Relaxed structures: I-42m V3S(110) on P63/mmc Er(10-11)

3 cells of V3S(110) on 4 of Er(10-11), with [1-1-1] along [1-210]; the film is strained by +4.1% and −3.6% in the plane and +0.4% along its normal. The learned potential PET-MAD placed the film on the substrate, for up to three pairs of terminations. DFT then relaxed up to 6 Å on each side of the interface, with the rest of the substrate held and the rest of the film rigid, and the same atoms of each slab alone.

The interface (40 Er, 24 S and 72 V atoms), relaxed in r2SCAN+rVV10:
136
Lattice="7.1369 0 0 -3.5685 12.6462 0 0 0 38.4" pbc="T T F"
Er 0.004 1.015 6.542
Er 3.573 1.015 6.542
Er -1.78 7.338 6.542
Er 1.789 7.338 6.542
Er -0.002 4.405 6.98
Er 3.567 4.405 6.98
Er -1.786 10.728 6.98
Er 1.783 10.728 6.98
Er 1.785 2.494 9.188
Er 5.354 2.494 9.188
Er 0.001 8.817 9.188
Er 3.57 8.817 9.188
Er 1.783 5.89 9.659
Er 5.351 5.89 9.659
Er -0.001 12.213 9.659
Er 3.567 12.213 9.659
Er 0 4.002 12.026
Er 3.568 4.002 12.026
Er -1.784 10.325 12.026
Er 1.784 10.325 12.026
Er 1.784 1.092 12.476
Er 5.353 1.092 12.476
Er 0 7.415 12.476
Er 3.569 7.415 12.476
Er 5.318 5.537 14.708
Er 1.796 5.559 14.717
Er 0.042 11.843 14.793
Er 3.601 11.882 14.79
Er 1.809 8.942 15.025
Er -0.01 2.627 15.12
Er 3.594 2.579 15.179
Er -1.768 8.898 15.152
Er -0.04 6.932 17.403
Er 3.186 7.168 17.595
Er 2.227 0.68 17.729
Er 1.632 3.837 17.657
Er 5.552 1.026 17.762
Er 5.11 4.506 17.857
Er 0.552 10.12 17.906
Er 4.188 10.44 17.95
V -1.967 7.595 19.751
V 3.933 3.173 19.933
V 0.536 0.691 20.144
V -0.488 3.4 20.1
V 1.714 5.01 20.122
V -0.815 11.686 20.055
S -0.548 5.748 20.17
V 0.765 7.636 20.196
V 2.86 9.172 20.204
V 1.898 11.816 20.182
S 1.738 2.659 20.26
S 5.471 1.484 20.446
S 3.015 6.894 20.36
S 0.687 9.924 20.531
S -3.024 11.084 20.523
V 4.496 5.218 21.049
V 3.269 1.022 21.088
V -1.48 9.406 21.099
V -0.09 4.535 22.339
V 5.891 0.285 22.431
V 0.721 1.952 22.364
V 5.122 2.851 22.418
V 2.691 3.581 22.382
V 1.933 6.114 22.39
V -0.835 7.013 22.381
V 3.895 7.793 22.418
V 1.125 8.674 22.466
V 3.082 10.342 22.473
V 0.361 11.267 22.476
V -2.058 12.036 22.487
V 3.26 0.993 23.627
V 4.46 5.188 23.605
V -1.494 9.401 23.64
S 5.447 1.496 24.343
S 1.741 2.677 24.336
S -0.501 5.698 24.319
S 2.935 6.878 24.35
S 0.689 9.914 24.367
S -3.011 11.095 24.39
V 0.632 0.744 24.788
V -0.588 3.458 24.779
V 1.813 4.944 24.772
V 0.588 7.653 24.796
V 3.011 9.153 24.804
V 1.783 11.893 24.808
V 3.901 3.099 25.087
V -2.047 7.315 25.087
V -0.857 11.53 25.087
V 3.301 0.995 26.445
V 4.491 5.21 26.445
V -1.457 9.425 26.445
V 5.924 1.337 26.707
V 1.229 2.846 26.708
V -0.023 5.553 26.707
V 2.418 7.061 26.708
V 1.167 9.768 26.707
V 3.608 11.277 26.708
S 1.093 0.55 27.094
S 6.044 3.535 27.099
S 2.282 4.765 27.094
S 0.097 7.751 27.099
S 3.472 8.981 27.094
S 1.286 11.966 27.099
V 3.878 3.209 28.018
V -2.07 7.424 28.018
V -0.88 11.639 28.018
V 4.635 0.804 28.805
V 2.055 1.634 28.809
V -1.312 5.019 28.805
V 3.244 5.85 28.809
V -0.123 9.235 28.805
V -2.703 10.065 28.809
V 6.337 2.576 29.3
V 1.553 4.114 29.314
V 0.389 6.792 29.3
V 2.742 8.33 29.314
V 1.579 11.007 29.3
V -3.205 12.545 29.314
V 3.054 0.21 30.658
V 3.642 2.273 30.727
V 4.243 4.426 30.658
V 4.832 6.489 30.727
V -1.704 8.641 30.658
V -1.116 10.704 30.727
V 5.799 0.47 31.073
V 0.906 2.024 31.082
V -0.148 4.686 31.073
V 2.096 6.239 31.082
V 1.041 8.901 31.073
V 3.285 10.455 31.082
S 5.807 2.754 31.666
S 2.088 3.959 31.67
S -0.14 6.969 31.666
S 3.277 8.174 31.67
S 1.049 11.185 31.666
S -2.67 12.39 31.67

The strained slab of I-42m V3S(110) alone (24 S and 72 V atoms), relaxed in r2SCAN+rVV10:
96
Lattice="7.1369 0 0 -3.5685 12.6462 0 0 0 25.6" pbc="T T F"
S 5.243 0.603 6.791
S 1.52 1.793 6.775
S -0.705 4.819 6.791
S 2.709 6.009 6.775
S 0.485 9.034 6.791
S 3.899 10.224 6.775
V 6.373 2.559 7.521
V 1.595 4.064 7.49
V 0.425 6.775 7.521
V 2.784 8.28 7.491
V 1.615 10.99 7.521
V -3.163 12.495 7.49
V 3.071 0.121 7.836
V 4.261 4.337 7.836
V -1.687 8.552 7.836
V 3.674 2.246 7.878
V 4.863 6.461 7.878
V -1.084 10.677 7.878
V 5.794 0.422 9.212
V 0.979 1.931 9.166
V -0.153 4.638 9.212
V 2.168 6.147 9.166
V 1.036 8.853 9.212
V 3.358 10.363 9.166
V 5.273 2.872 9.71
V 2.658 3.683 9.714
V -0.674 7.087 9.71
V 3.848 7.899 9.714
V 0.515 11.303 9.71
V -2.1 12.114 9.714
V 3.319 1.047 10.476
V 4.508 5.262 10.475
V -1.439 9.478 10.476
S 5.464 1.411 11.438
S -0.483 5.627 11.438
S 0.706 9.842 11.438
S 1.75 2.584 11.45
S 2.94 6.8 11.45
S -3.008 11.015 11.45
V 0.611 0.704 11.791
V -0.509 3.409 11.797
V 1.8 4.919 11.791
V 0.68 7.624 11.797
V 2.99 9.135 11.791
V 1.87 11.84 11.797
V 3.936 3.086 12.133
V -2.011 7.301 12.133
V -0.822 11.516 12.133
V 3.337 0.981 13.491
V 4.526 5.196 13.491
V -1.421 9.412 13.491
V 5.96 1.324 13.753
V 1.264 2.832 13.754
V 0.013 5.539 13.753
V 2.453 7.047 13.754
V 1.202 9.755 13.753
V 3.643 11.263 13.754
S 1.128 0.536 14.14
S 6.08 3.522 14.145
S 2.318 4.752 14.14
S 0.132 7.737 14.145
S 3.507 8.967 14.14
S 1.322 11.953 14.145
V 3.913 3.195 15.064
V -2.034 7.41 15.064
V -0.845 11.626 15.064
V 4.671 0.79 15.851
V 2.09 1.621 15.854
V -1.277 5.006 15.851
V 3.28 5.836 15.854
V -0.087 9.221 15.851
V -2.668 10.051 15.854
V 6.372 2.562 16.345
V 0.425 6.778 16.345
V 1.614 10.993 16.345
V 1.588 4.101 16.359
V 2.778 8.316 16.359
V -3.17 12.531 16.359
V 3.089 0.196 17.703
V 4.279 4.412 17.703
V -1.669 8.627 17.703
V 3.678 2.26 17.772
V 4.867 6.475 17.772
V -1.08 10.691 17.772
V 5.835 0.456 18.119
V 0.942 2.01 18.128
V -0.113 4.672 18.119
V 2.131 6.226 18.128
V 1.077 8.887 18.119
V 3.321 10.441 18.128
S 5.843 2.74 18.712
S 2.123 3.945 18.715
S -0.105 6.956 18.712
S 3.313 8.161 18.715
S 1.085 11.171 18.712
S -2.635 12.376 18.715
